Relaxed structures: amorphous Zn75Si17Sn8 oxide

A learned potential made each cell by melting and quenching, and DFT then relaxed it at 0 K.

A cell of the glass, with its volume free (O55Si7Sn4Zn33), relaxed in r2SCAN+rVV10:
99
Lattice="10.5889 0 0 0 10.5889 0 0 0 10.5889" pbc="T T T"
Zn 3.27 7.653 0.074
Sn 3.087 2.646 0.157
Zn 6.262 2.58 0.207
O 3.092 9.6 0.249
O 4.887 1.195 0.408
O 8.77 0.464 0.767
O 8.312 8.472 0.841
Si 9.512 9.597 0.8
Sn 0.432 4.62 0.856
Zn 5.275 5.264 0.854
O 7.029 6.01 0.917
O 10.214 2.83 1.12
O 3.847 6.463 1.49
O 5.6 9.267 1.457
O 2.502 1.383 1.621
O 2.106 3.965 1.768
Sn 4.041 0.043 1.913
O 7.241 2.903 1.936
O 10.394 9.429 2.136
Zn 8.425 6.684 2.19
Zn 8.764 1.66 2.391
Zn 7.249 9.474 2.402
O 10.246 5.686 2.502
Zn 4.71 7.821 2.51
Zn 1.046 2.155 2.693
O 5.049 4.176 2.703
Zn 3.261 5.079 2.821
Si 6.57 3.752 3.141
O 3.258 9.167 3.084
Zn 1.399 9.361 3.123
O 8.087 0.204 3.532
O 4.995 0.626 3.616
O 8.153 8.054 3.553
Zn 9.44 4.308 3.724
O 7.554 4.965 3.677
O 9.966 2.494 3.752
O 1.268 0.523 4.04
Zn 0.64 6.504 4.108
Zn 4.515 2.434 4.161
O 5.233 7.819 4.306
Zn 9.476 9.376 4.26
O 2.663 2.654 4.414
O 2.405 5.656 4.441
O 6.375 2.859 4.505
O 0.627 8.324 4.667
Zn 6.849 0.927 4.777
Zn 4.361 9.583 4.985
Zn 6.977 8.125 5.065
Si 2.088 1.276 5.196
O 10.179 5.302 5.233
Zn 3.878 6.733 5.169
Zn 9.839 1.622 5.518
Zn 6.931 5.145 5.566
O 4.915 5.154 5.569
Zn 2.377 4.111 5.709
O 3.295 0.438 5.887
O 6.246 9.718 5.979
O 9.462 10.387 5.967
O 1.113 1.875 6.323
O 7.676 6.819 6.263
Zn 1.576 8.778 6.265
O 3.397 8.158 6.385
O 9.251 3.222 6.533
O 7.075 1.381 6.746
Si 10.141 4.569 6.658
O 3.877 3.189 6.949
Si 4.85 4.495 7.083
O 1.106 4.398 7.191
O 6.427 4.289 7.364
Si 6.619 10.54 7.362
Zn 3.841 1.337 7.584
Si 8.482 6.818 7.658
Zn 7.719 2.886 7.75
O 9.338 5.421 7.765
O 9.666 7.939 7.805
O 1.149 9.766 7.791
Sn 9.73 10.039 7.927
O 4.036 5.565 8.012
Zn 4.12 7.546 8.012
O 5.247 0.185 8.224
Zn 1.038 2.372 8.23
O 7.73 9.883 8.347
O 10.011 1.344 8.616
Zn 2.226 5.252 8.674
O 7.524 6.704 8.929
O 2.59 1.443 9.134
O 2.013 7.044 9.336
Zn 0.134 7.42 9.461
Zn 1.82 10.177 9.537
O 5.008 8.037 9.595
O 7.777 3.193 9.697
O 1.577 3.8 9.811
Zn 8.077 5.123 10.009
O 10.425 9.379 10.03
Zn 4.958 9.985 9.953
Zn 9.261 1.991 10.226
O 4.676 3.787 10.385
O 9.944 5.853 10.365
Zn 6.791 7.756 10.368

A cell of the glass, with its volume free (O55Si8Sn3Zn33), relaxed in r2SCAN+rVV10:
99
Lattice="10.7928 0 0 0 10.7928 0 0 0 10.7928" pbc="T T T"
O 1.092 0.077 0.185
O 1.186 5.001 0.322
Si 2.371 0.993 0.441
Si 0.716 3.444 0.379
O 9.41 10.467 0.598
O 7.346 3.418 0.667
O 4.491 4.479 0.767
O 2.016 2.569 0.888
Zn 0.182 9.315 0.934
Zn 2.952 5.488 0.961
O 8.736 6.12 0.959
Si 6.48 2.159 1.221
Zn 10.73 6.275 1.166
O 10.366 3.284 1.542
O 7.4 9.125 1.619
O 7.385 0.954 1.749
O 3.166 0.566 1.814
Zn 8.691 4.271 1.776
Si 8.342 10.446 1.785
Zn 5.716 4.732 2.189
O 2.838 6.885 2.219
Zn 7.878 7.214 2.291
O 5.576 2.53 2.573
O 0.799 9.018 2.766
Zn 5.949 9.309 2.806
Zn 3.623 2.201 2.855
Zn 2.458 9.929 2.864
O 0.006 5.678 3.05
O 7.431 4.835 3.124
O 6.023 7.295 3.071
Zn 0.451 3.746 3.295
O 8.99 10.497 3.27
Zn 1.178 7.155 3.406
O 4.099 9.156 3.38
O 2.229 3.185 3.836
Sn 4.136 7.058 3.774
Zn 10.773 10.366 3.941
O 4.619 5.072 4.014
O 8.692 7.422 4.048
Zn 6 1.627 4.387
Zn 9.151 5.506 4.405
O 9.663 3.51 4.498
O 6.244 10.465 4.48
O 4.066 1.203 4.713
Zn 6.417 4.63 4.8
Zn 2.859 4.663 4.927
O 2.407 6.666 4.88
O 0.301 1.327 4.975
Zn 6.89 7.415 5.026
O 2.228 10.095 5.097
Zn 8.161 10.3 5.067
Zn 2.252 1.728 5.247
Sn 4.332 10 5.291
O 4.948 7.914 5.513
Si 9.873 2.29 5.561
O 6.401 2.929 5.736
O 10.252 9.624 5.662
Zn 9.575 7.847 5.778
O 8.627 1.263 5.88
O 7.521 5.747 5.925
O 10.527 6.281 6.229
O 7.768 8.743 6.3
O 1.89 4.417 6.73
Zn 1.578 6.874 6.675
O 4.408 4.109 6.796
Sn 1 10.282 6.764
O 10.27 2.961 7.008
O 2.046 1.223 7.182
Si 5.673 3.119 7.183
Zn 9.933 4.851 7.282
O 4.184 9.776 7.276
Zn 4.503 7.818 7.483
Zn 8.752 0.65 7.72
Si 3.178 4.74 7.7
O 1.348 8.541 7.667
Zn 7.144 5.747 7.817
O 3.289 6.353 7.823
O 5.283 1.706 7.857
Si 7.482 8.673 7.925
Zn 1.217 2.786 8.086
Zn 3.687 0.6 8.166
O 6.33 7.535 8.219
O 6.474 3.97 8.312
O 10.479 10.669 8.333
O 7.201 10.195 8.356
O 8.846 8.083 8.604
O 8.834 5.165 8.84
O 2.951 3.841 9.013
Zn 10.704 8.727 8.963
Zn 6.509 0.929 9.278
O 8.359 1.668 9.325
Zn 8.041 3.529 9.544
O 0.207 2.785 9.783
O 3.234 1.174 9.905
Zn 8.992 6.753 9.983
Zn 10.134 0.96 10.075
Zn 4.2 3.042 10.252
O 10.764 7.745 10.647
O 5.571 1.687 10.772

A cell of the glass, with its volume free (O55Si7Sn4Zn33), relaxed in r2SCAN+rVV10:
99
Lattice="10.6128 0 0 0 10.6128 0 0 0 10.6128" pbc="T T T"
O 7.297 0.259 0.109
Zn 1.04 0.055 0.192
O 10.267 1.879 0.336
Zn 5.419 0.002 0.412
O 2.057 9.044 0.445
O 10.075 9.516 0.484
O 3.895 3.713 0.692
O 7.331 3.125 0.757
O 1.256 4.485 0.843
Si 8.406 4.341 0.968
O 7.52 8.159 1.01
Zn 3.654 8.299 1
O 3.991 6.295 1.183
Zn 0.639 7.987 1.16
O 2.06 1.432 1.323
Zn 5.477 2.805 1.407
Zn 8.449 9.899 1.354
O 7.517 5.614 1.476
Sn 0.575 2.755 1.869
O 5.099 0.995 2.035
O 9.529 4.119 2.148
Sn 2.515 5.263 2.213
Si 7.664 7.09 2.178
Zn 3.268 0.436 2.516
O 1.153 6.712 2.629
Zn 5.247 5.788 2.686
O 3.369 9.049 2.913
O 5.478 3.93 3.014
O 9.015 7.222 3.049
O 1.703 3.788 3.236
O 6.394 7.198 3.211
O 8.149 10.393 3.164
Zn 10.169 5.691 3.316
Zn 6.374 0.596 3.41
O 10.579 1.907 3.719
Zn 1.77 8.203 3.821
O 3.611 5.875 3.871
O 0.28 9.351 4.044
Zn 8.833 1.323 4.191
O 7.171 2.354 4.249
Zn 4.711 8.882 4.234
Zn 9.046 8.917 4.201
O 2.858 1.111 4.334
Zn 1.035 0.386 4.512
Si 6.032 3.466 4.461
Zn 0.699 3.361 4.889
O 5.529 10.399 4.867
O 10.196 4.983 5.132
Zn 6.708 6.733 5.171
O 6.425 4.79 5.34
O 4.809 2.769 5.376
Si 3.596 6.474 5.415
O 4.892 7.46 5.522
Si 3.364 2.011 5.575
O 2.209 7.323 5.563
O 7.838 8.251 5.625
O 8.542 0.496 5.966
O 2.219 3.097 5.975
Zn 6.847 9.978 6.136
O 1.005 0.37 6.487
O 3.755 5.393 6.582
Si 9.878 4.866 6.733
O 3.486 1.133 6.98
Zn 5.362 4.321 7.008
Zn 8.21 2.093 7.058
O 9.83 3.265 7.063
Zn 9.899 10.338 7.119
O 8.507 5.621 7.227
Zn 8.709 7.559 7.198
Zn 1.537 7.816 7.314
Zn 2.449 4.264 7.54
Si 2.204 0.242 7.576
O 0.503 5.569 7.583
O 10.386 8.532 7.665
O 2.785 9.34 7.76
O 6.043 10.564 7.823
O 6.789 3.105 7.857
Zn 5.327 1.836 8.348
O 4.217 3.653 8.523
O 9.064 0.996 8.582
Zn 4.456 9.71 8.68
Zn 0.059 2.145 8.781
Zn 7.568 4.698 8.765
O 7.895 8.326 8.795
Zn 7.588 10.232 8.919
O 1.583 0.804 8.974
O 1.437 3.453 9.061
O 2.564 6.031 9.247
O 6.032 5.805 9.423
Zn 9.717 8.391 9.571
O 4.311 0.964 9.734
Sn 0.678 5.244 9.674
Sn 4.208 5.151 9.923
Zn 6.546 7.608 9.992
O 9.076 4.499 10.072
Zn 2.884 2.257 10.159
O 5.028 8.792 10.309
O 10.45 6.834 10.407
Zn 8.433 1.756 10.468

A cell of the glass, with its volume free (O55Si8Sn3Zn33), relaxed in r2SCAN+rVV10:
99
Lattice="10.7146 0 0 0 10.7146 0 0 0 10.7146" pbc="T T T"
O 4.697 4.086 0.241
O 9.293 10.551 0.193
O 10.668 5.456 0.259
O 9.162 7.644 0.346
O 4.349 9.728 0.425
O 8.201 2.375 0.505
O 1.407 8.607 0.489
Zn 1.84 6.698 0.641
Zn 6.486 3.438 0.692
O 2.849 2.398 0.974
O 6.671 5.33 1.084
Si 1.256 1.904 1.163
Zn 10.638 9.588 1.309
Zn 2.692 9.772 1.437
O 5.846 1.709 1.552
O 7.132 9.357 1.604
O 1.304 0.395 1.701
Zn 10.146 4.396 1.981
Zn 4.735 5.515 1.997
O 2.602 5.717 2.118
Zn 5.349 9.025 2.091
O 0.571 2.812 2.312
Zn 7.64 1.974 2.418
Zn 4.299 2.274 2.465
Zn 7.53 5.613 2.711
O 8.466 3.882 2.88
O 5.234 7.206 2.968
Zn 8.223 8.693 3.014
O 10.046 9.03 2.989
O 3.747 9.656 3.085
O 4.973 3.986 3.229
O 0.126 5.725 3.243
Si 1.721 5.702 3.509
O 7.986 6.93 3.931
Zn 1.183 1.777 3.953
Zn 3.7 7.879 3.965
O 3.243 1.973 4.054
O 7.977 1.493 4.199
O 2.099 7.016 4.392
O 7.037 9.612 4.404
O 2.08 4.392 4.462
Zn 3.359 0.072 4.561
Zn 9.147 3.333 4.591
Zn 10.61 9.437 4.717
Zn 9.692 6.512 4.759
Zn 6.337 7.684 4.828
O 1.366 10.679 4.769
Sn 3.952 3.808 4.913
Si 7.762 0.152 5.118
O 10.698 2.469 5.268
O 4.613 8.446 5.615
O 4.862 5.415 5.714
O 9.737 4.872 5.842
O 9.166 10.388 5.831
O 10.566 7.834 5.925
Zn 1.591 6.981 6.306
O 6.908 0.675 6.459
O 4.528 2.779 6.504
Sn 0.742 3.772 6.566
O 6.864 6.813 6.627
O 3.488 10.664 6.574
Zn 1.338 0.096 6.654
Zn 6.397 2.441 6.653
O 7.047 4.195 6.897
Si 5.966 5.461 6.895
Si 3.926 9.104 6.919
O 2.04 5.235 7.029
O 1.611 2.001 7.413
O 2.568 8.305 7.36
Zn 8.399 0.074 7.649
Zn 8.81 4.82 7.599
Zn 10.013 8.512 7.628
Zn 3.516 1.648 7.68
Zn 6.612 8.17 7.932
O 10.333 3.775 8.203
O 4.959 9.149 8.157
O 0.55 10.06 8.245
O 5.296 5.543 8.391
O 8.309 9.01 8.445
Zn 3.282 5.548 8.531
Zn 0.277 1.278 8.755
O 9.024 1.46 8.792
O 0.027 7.151 8.924
Zn 1.58 8.481 9.184
O 8.483 5.756 9.29
O 4.202 1.865 9.497
O 2.516 4.002 9.536
Zn 0.594 4.017 9.778
O 3.016 6.985 9.812
O 7.029 0.261 9.917
Zn 6.568 5.865 9.946
O 6.35 7.79 9.934
Zn 4.429 8.272 9.881
Si 9.735 6.515 10.041
Si 8.434 1.091 10.262
Si 3.574 3.116 10.356
O 0.535 2.147 10.466
Sn 7.828 9.047 10.503
Zn 5.278 0.622 10.678

A cell of the glass, with its volume free (O55Si7Sn4Zn33), relaxed in r2SCAN+rVV10:
99
Lattice="10.7633 0 0 0 10.7633 0 0 0 10.7633" pbc="T T T"
Zn 4.051 6.929 0.031
Zn 1.2 7.631 0.002
O 3.916 5.056 0.182
Zn 5.238 3.636 0.277
Zn 2.108 4.502 0.344
O 8.26 6.009 0.421
O 2.669 0.139 0.536
Zn 8.728 0.521 0.525
O 0.708 5.84 0.591
O 6.879 10.365 0.672
O 8.722 2.444 1.229
O 4.225 8.326 1.357
Sn 6.184 8.584 1.409
O 10.2 10.457 1.39
O 4.853 2.212 1.602
Zn 3.002 1.646 1.685
Zn 0.038 2.275 1.716
O 1.308 8.661 1.692
O 1.821 3.178 1.808
Si 7.676 5.748 1.873
O 6.648 4.456 2.01
O 9.63 7.812 1.97
Zn 6.17 0.826 2.126
Zn 2.984 9.601 2.054
Si 10.555 9.081 2.226
Zn 10.658 6.227 2.451
O 6.921 7.06 2.54
O 8.97 5.195 2.723
Sn 8.325 3.23 3.059
O 5.842 9.827 3.055
Zn 5.404 3.324 3.17
O 2.74 0.375 3.257
Zn 2.236 4.232 3.363
O 6.851 1.981 3.492
O 10.161 2.642 3.513
O 1.282 5.778 3.654
O 10.61 9.459 3.82
O 3.805 3.481 4.272
Zn 1.191 10.684 4.317
Si 5.482 9.741 4.648
O 7.542 4.316 4.656
Zn 7.261 6.409 4.659
Zn 3.364 1.587 4.751
O 4.429 8.518 4.896
O 5.424 6.062 5.128
O 4.876 0.369 5.166
O 1.296 1.669 5.312
Zn 10.593 2.993 5.38
Zn 1.243 6.172 5.506
O 8.8 7.129 5.473
O 6.838 9.32 5.476
Zn 10.23 8.699 5.588
Zn 4.526 4.389 5.838
Si 4.473 7.191 5.835
Si 7.562 3.583 6.109
O 3.031 6.474 6.074
O 8.774 2.517 6.156
O 0.094 4.693 6.248
O 1.376 9.752 6.169
O 6.056 3.025 6.478
O 9.271 10.104 6.639
Si 7.67 9.848 6.776
Sn 9.486 5.953 6.934
O 0.3 7.358 6.879
Zn 5.216 1.002 6.994
O 3.375 1.711 7.022
Sn 1.614 0.728 7.083
O 7.07 0.52 7.23
O 7.813 4.8 7.179
O 4.937 7.426 7.374
Zn 8.942 1.275 7.65
O 4.13 4.543 7.736
O 0.131 1.84 7.969
Zn 1.42 8.608 8.018
O 7.556 8.801 8.039
Zn 3.373 6.228 8.135
Zn 5.85 3.747 8.296
Zn 3.362 2.939 8.564
Zn 5.691 8.575 8.662
O 5.064 10.354 8.686
O 1.967 10.478 8.744
O 9.047 6.577 8.791
Zn 9.242 8.548 8.85
Si 0.316 2.725 9.358
O 1.751 3.487 9.393
O 2.619 7.454 9.364
Zn 6.398 0.739 9.483
O 8.233 1.285 9.537
O 4.983 2.221 9.459
O 9.895 3.832 9.452
Zn 7.212 6.167 9.566
Zn 3.633 0.061 9.73
O 0.09 8.874 9.662
O 6.729 4.302 9.841
Zn 8.216 3.168 10.247
Zn 9.943 5.621 10.274
O 6.019 7.558 10.324
Zn 0.84 10.549 10.517
O 0.233 1.681 10.598

A cell of the glass, with its volume free (O55Si8Sn3Zn33), relaxed in r2SCAN+rVV10:
99
Lattice="10.6288 0 0 0 10.6288 0 0 0 10.6288" pbc="T T T"
Zn 1.596 3.288 0.417
O 7.305 7.76 0.589
Zn 0.272 0.084 0.746
O 3.345 4.103 0.909
Zn 3.294 9.449 0.986
O 4.379 7.796 1.056
O 9.463 9.427 1.071
Zn 3.759 6.002 1.422
O 10.434 6.349 1.418
Zn 6.525 1.009 1.539
Si 6.624 4.327 1.557
O 4.674 0.165 1.683
O 8.393 1.415 1.689
Zn 8.985 7.655 1.7
O 5.91 2.892 1.836
O 0.594 3.901 2.079
O 8.156 4.453 2.071
O 5.68 5.473 2.258
Zn 6.111 7.959 2.268
Zn 9.314 2.858 2.382
O 0.399 0.763 2.564
Zn 4.165 3.274 2.573
Si 0.65 5.507 2.566
O 2.145 6.182 2.667
Zn 8.954 10.534 2.682
O 2.774 9.693 2.965
O 6.965 9.978 3.04
Si 3.896 0.276 3.088
O 3.2 1.729 3.177
Zn 1.309 2.242 3.349
O 7.914 7.348 3.335
Zn 8.449 5.54 3.683
Zn 2.845 7.726 3.689
O 4.762 7.53 3.755
Zn 0.989 9.988 3.836
O 10.415 5.661 3.943
O 4.366 4.136 4.347
Zn 5.524 5.687 4.257
O 4.855 0.035 4.401
O 9.574 2.724 4.427
O 9.681 9.802 4.394
Si 6.496 10.533 4.499
O 1.769 3.722 4.571
O 7.183 1.285 4.931
Zn 8.593 8.284 4.889
O 1.728 8.582 5.081
O 1.276 1.081 5.171
Zn 0.075 4.235 5.241
O 7.56 4.705 5.195
Zn 9.943 0.826 5.304
Si 3.13 4 5.368
Zn 5.144 8.233 5.475
O 6.79 9.296 5.596
Sn 8.084 2.861 5.822
O 5.625 6.377 6.122
O 3.426 2.533 6.215
Si 2.308 1.3 6.381
O 2.912 5.237 6.364
O 8.946 7.316 6.525
Si 2.348 9.028 6.511
O 3.07 10.519 6.578
Zn 7.386 5.998 6.756
O 3.65 8.084 6.768
O 9.316 1.51 6.967
O 10.04 4.044 7.015
O 6.9 2.87 7.409
Zn 4.994 2.771 7.473
Zn 9.878 5.848 7.634
Sn 4.18 6.235 7.598
Zn 6.768 9.036 7.629
O 1.198 9.075 7.665
O 6.009 0.23 7.844
O 1.549 1.611 7.786
Zn 9.88 8.589 7.797
Zn 7.904 0.932 8.297
O 4.811 4.524 8.348
Sn 10.524 2.597 8.538
O 8.09 5.534 8.532
O 5.856 7.52 8.516
O 8.441 9.609 8.523
O 10.527 7.081 8.984
Zn 7.563 3.753 9.081
O 3.154 6.83 9.236
Zn 2.192 0.322 9.294
Si 5.296 0.465 9.297
O 4.653 1.968 9.303
O 8.779 2.315 9.45
Zn 1.596 7.95 9.373
O 4.031 10.068 9.504
O 0.639 4.172 9.565
Zn 7.033 6.509 9.821
Zn 4.565 8.134 9.8
Zn 4.587 3.799 10.103
O 0.932 1.59 10.242
O 6.529 0.218 10.337
Zn 10.491 5.703 10.288
Zn 7.979 9.493 10.448
O 6.49 4.59 10.557
O 1.665 9.483 10.571
